Relaxed structures: I41md NbAs(001) on Pnma Sb2S3(101)

10 cells of NbAs(001) on 2 of Sb2S3(101), with [2-10] along [010]; the film is strained by +3.8% and −0.6% in the plane and −1.3% along its normal. The learned potential PET-MAD placed the film on the substrate, for up to three pairs of terminations. DFT then relaxed up to 6 Å on each side of the interface, with the rest of the substrate held and the rest of the film rigid, and the same atoms of each slab alone.

The interface (40 As, 40 Nb, 72 S and 48 Sb atoms), relaxed in r2SCAN+rVV10:
200
Lattice="7.6777 0 0 0 16.0262 0 0 0 50.4" pbc="T T F"
S 2.878 14.323 7.465
S 6.717 14.323 7.465
S 0.963 11.507 8.785
S 4.802 11.507 8.785
Sb 0.959 13.998 9.043
Sb 4.797 13.998 9.043
S 0.954 8.05 9.183
S 4.793 8.05 9.183
Sb 2.872 6.458 9.536
Sb 6.711 6.458 9.536
Sb 2.887 10.725 10.476
Sb 6.726 10.725 10.476
S 0.957 4.126 10.553
S 4.796 4.126 10.553
Sb 2.879 2.115 11.036
Sb 6.718 2.115 11.036
S 2.88 12.975 11.436
S 6.719 12.975 11.436
S 0.958 0.448 11.821
S 4.797 0.448 11.821
S 2.874 6.793 11.996
S 6.713 6.793 11.996
S 0.963 10.221 12.562
S 4.802 10.221 12.562
Sb 0.95 5.087 12.815
Sb 4.789 5.087 12.815
S 2.881 3.066 13.293
S 6.72 3.066 13.293
Sb 0.956 12.537 13.395
Sb 4.795 12.537 13.395
Sb 0.96 0.814 14.332
Sb 4.799 0.814 14.332
S 2.879 15.173 14.471
S 6.718 15.173 14.471
Sb 2.879 9.296 14.791
Sb 6.718 9.296 14.791
S 2.879 11.801 15.117
S 6.718 11.801 15.117
S 2.879 6.206 15.444
S 6.718 6.206 15.444
S 0.96 9.19 16.461
S 4.799 9.19 16.461
S 0.96 3.594 16.787
S 4.799 3.594 16.787
Sb 0.96 6.1 17.113
Sb 4.799 6.1 17.113
S 0.96 0.222 17.434
S 4.799 0.222 17.434
Sb 2.879 14.581 17.573
Sb 6.718 14.581 17.573
Sb 2.879 2.832 18.497
Sb 6.718 2.832 18.497
S 0.96 12.333 18.579
S 4.799 12.333 18.579
Sb 2.879 10.304 19.049
Sb 6.718 10.304 19.049
S 2.879 5.137 19.381
S 6.718 5.137 19.381
S 0.96 8.61 19.844
S 4.799 8.61 19.844
S 2.879 14.956 20.072
S 6.718 14.956 20.072
S 0.96 2.402 20.535
S 4.799 2.402 20.535
Sb 0.96 13.263 20.867
Sb 4.799 13.263 20.867
S 2.879 11.233 21.336
S 6.718 11.233 21.336
Sb 0.96 4.708 21.419
Sb 4.799 4.708 21.419
Sb 0.96 8.985 22.343
Sb 4.799 8.985 22.343
S 2.879 7.317 22.482
S 6.718 7.317 22.482
Sb 2.879 1.44 22.802
Sb 6.718 1.44 22.802
S 2.879 3.946 23.128
S 6.718 3.946 23.128
S 2.879 14.377 23.455
S 6.718 14.377 23.455
S 0.96 1.334 24.472
S 4.799 1.334 24.472
S 0.96 11.765 24.799
S 4.799 11.765 24.799
Sb 0.96 14.271 25.125
Sb 4.799 14.271 25.125
S 0.96 8.393 25.445
S 4.799 8.393 25.445
Sb 2.879 6.726 25.584
Sb 6.718 6.726 25.584
S 4.789 4.573 26.422
Sb 3.078 10.833 26.384
Sb 6.972 10.819 26.53
S 0.876 4.583 26.615
Sb 2.827 2.07 27.239
S 2.96 13.282 27.312
Sb 6.707 2.011 27.394
S 6.763 13.311 27.467
S 4.75 0.464 27.909
S 0.985 0.542 28.099
S 2.885 7.157 28.127
S 6.727 7.26 28.073
S 4.764 10.512 28.324
S 0.927 10.642 28.561
Sb 4.764 5.325 28.703
Sb 0.928 5.633 28.779
Sb 4.748 12.821 29.038
S 2.909 3.398 29.334
Sb 0.981 12.965 29.274
S 6.652 3.088 29.669
Sb 5.094 1.466 30.931
Sb 3.238 9.046 31.034
Sb 6.136 10.134 31.233
S 2.612 11.571 31.437
S 7.011 12.567 31.409
S 6.804 15.699 31.442
S 3.8 14.724 31.475
S 4.147 6.447 31.59
S 0.967 7.976 31.597
Sb 1.798 2.12 31.66
Nb 5.667 13.955 33.146
Nb 4.139 10.731 33.332
Nb 1.063 12.185 33.284
Nb 2.667 15.559 33.345
Nb 7.2 1.039 33.377
Nb 5.585 5.922 33.435
Nb 2.604 7.401 33.416
Nb 4.084 2.592 33.483
Nb 1.092 4.167 33.49
Nb 7.287 9.03 33.479
As 6.409 3.498 34.232
As 0.361 14.63 34.223
As 3.352 4.999 34.347
As 0.3 6.587 34.283
As 4.929 8.309 34.322
As 1.868 9.881 34.341
As 6.429 11.492 34.285
As 3.399 13.112 34.258
As 4.905 0.27 34.351
As 1.795 1.822 34.452
Nb 1.855 13.891 36.238
Nb 6.48 15.474 36.233
Nb 3.401 1.047 36.311
Nb 0.282 2.696 36.305
Nb 4.915 4.253 36.282
Nb 1.831 5.854 36.304
Nb 6.441 7.464 36.269
Nb 3.384 9.072 36.28
Nb 0.304 10.691 36.26
Nb 4.917 12.296 36.256
As 1.073 0.252 37.222
As 5.692 1.853 37.222
As 2.606 3.455 37.237
As 7.199 5.073 37.226
As 4.142 6.664 37.218
As 1.07 8.268 37.211
As 5.687 9.882 37.213
As 2.613 11.485 37.207
As 7.228 13.087 37.201
As 4.167 14.673 37.215
Nb 4.913 0.26 39.149
Nb 1.842 1.863 39.149
Nb 6.449 3.466 39.149
Nb 3.378 5.068 39.149
Nb 0.307 6.671 39.149
Nb 4.913 8.274 39.149
Nb 1.842 9.876 39.149
Nb 6.449 11.479 39.149
Nb 3.378 13.081 39.149
Nb 0.307 14.684 39.149
As 7.217 1.061 40.113
As 4.146 2.664 40.113
As 1.075 4.267 40.113
As 5.682 5.869 40.113
As 2.61 7.472 40.113
As 7.217 9.074 40.113
As 4.146 10.677 40.113
As 1.075 12.28 40.113
As 5.682 13.882 40.113
As 2.61 15.485 40.113
Nb 1.075 0.258 42.11
Nb 5.681 1.86 42.11
Nb 2.61 3.463 42.11
Nb 7.217 5.065 42.11
Nb 4.146 6.668 42.11
Nb 1.075 8.271 42.11
Nb 5.681 9.873 42.11
Nb 2.61 11.476 42.11
Nb 7.217 13.079 42.11
Nb 4.146 14.681 42.11
As 3.376 1.058 43.017
As 0.305 2.661 43.017
As 4.912 4.263 43.017
As 1.841 5.866 43.017
As 6.448 7.469 43.017
As 3.376 9.071 43.017
As 0.305 10.674 43.017
As 4.912 12.277 43.017
As 1.841 13.879 43.017
As 6.448 15.482 43.017

The strained slab of I41md NbAs(001) alone (40 As and 40 Nb atoms), relaxed in r2SCAN+rVV10:
80
Lattice="7.6777 0 0 0 16.0262 0 0 0 22.4" pbc="T T F"
Nb 7.22 1.059 6.54
Nb 4.149 2.662 6.54
Nb 1.078 4.264 6.54
Nb 5.685 5.867 6.54
Nb 2.614 7.469 6.54
Nb 7.22 9.072 6.54
Nb 4.149 10.675 6.54
Nb 1.078 12.277 6.54
Nb 5.685 13.88 6.54
Nb 2.614 15.482 6.54
As 4.917 0.258 6.911
As 1.846 1.86 6.911
As 6.452 3.463 6.911
As 3.381 5.066 6.911
As 0.31 6.668 6.911
As 4.917 8.271 6.911
As 1.846 9.873 6.911
As 6.452 11.476 6.911
As 3.381 13.079 6.911
As 0.31 14.681 6.911
Nb 3.379 1.054 8.992
Nb 0.308 2.657 8.992
Nb 4.914 4.26 8.992
Nb 1.843 5.862 8.992
Nb 6.45 7.465 8.992
Nb 3.379 9.067 8.992
Nb 0.308 10.67 8.992
Nb 4.914 12.273 8.992
Nb 1.843 13.875 8.992
Nb 6.45 15.478 8.992
As 1.075 0.254 9.978
As 5.682 1.856 9.978
As 2.611 3.459 9.978
As 7.218 5.061 9.978
As 4.146 6.664 9.978
As 1.075 8.267 9.978
As 5.682 9.869 9.978
As 2.611 11.472 9.978
As 7.218 13.075 9.978
As 4.146 14.677 9.978
Nb 4.914 0.254 11.925
Nb 1.843 1.856 11.925
Nb 6.449 3.459 11.925
Nb 3.378 5.061 11.925
Nb 0.307 6.664 11.925
Nb 4.914 8.267 11.925
Nb 1.843 9.869 11.925
Nb 6.449 11.472 11.925
Nb 3.378 13.074 11.925
Nb 0.307 14.677 11.925
As 7.218 1.054 12.888
As 4.146 2.657 12.888
As 1.075 4.26 12.888
As 5.682 5.862 12.888
As 2.611 7.465 12.888
As 7.218 9.068 12.888
As 4.146 10.67 12.888
As 1.075 12.273 12.888
As 5.682 13.875 12.888
As 2.611 15.478 12.888
Nb 1.075 0.251 14.885
Nb 5.682 1.853 14.885
Nb 2.611 3.456 14.885
Nb 7.217 5.059 14.885
Nb 4.146 6.661 14.885
Nb 1.075 8.264 14.885
Nb 5.682 9.866 14.885
Nb 2.611 11.469 14.885
Nb 7.217 13.072 14.885
Nb 4.146 14.674 14.885
As 3.377 1.051 15.792
As 0.306 2.654 15.792
As 4.912 4.257 15.792
As 1.841 5.859 15.792
As 6.448 7.462 15.792
As 3.377 9.065 15.792
As 0.306 10.667 15.792
As 4.912 12.27 15.792
As 1.841 13.872 15.792
As 6.448 15.475 15.792
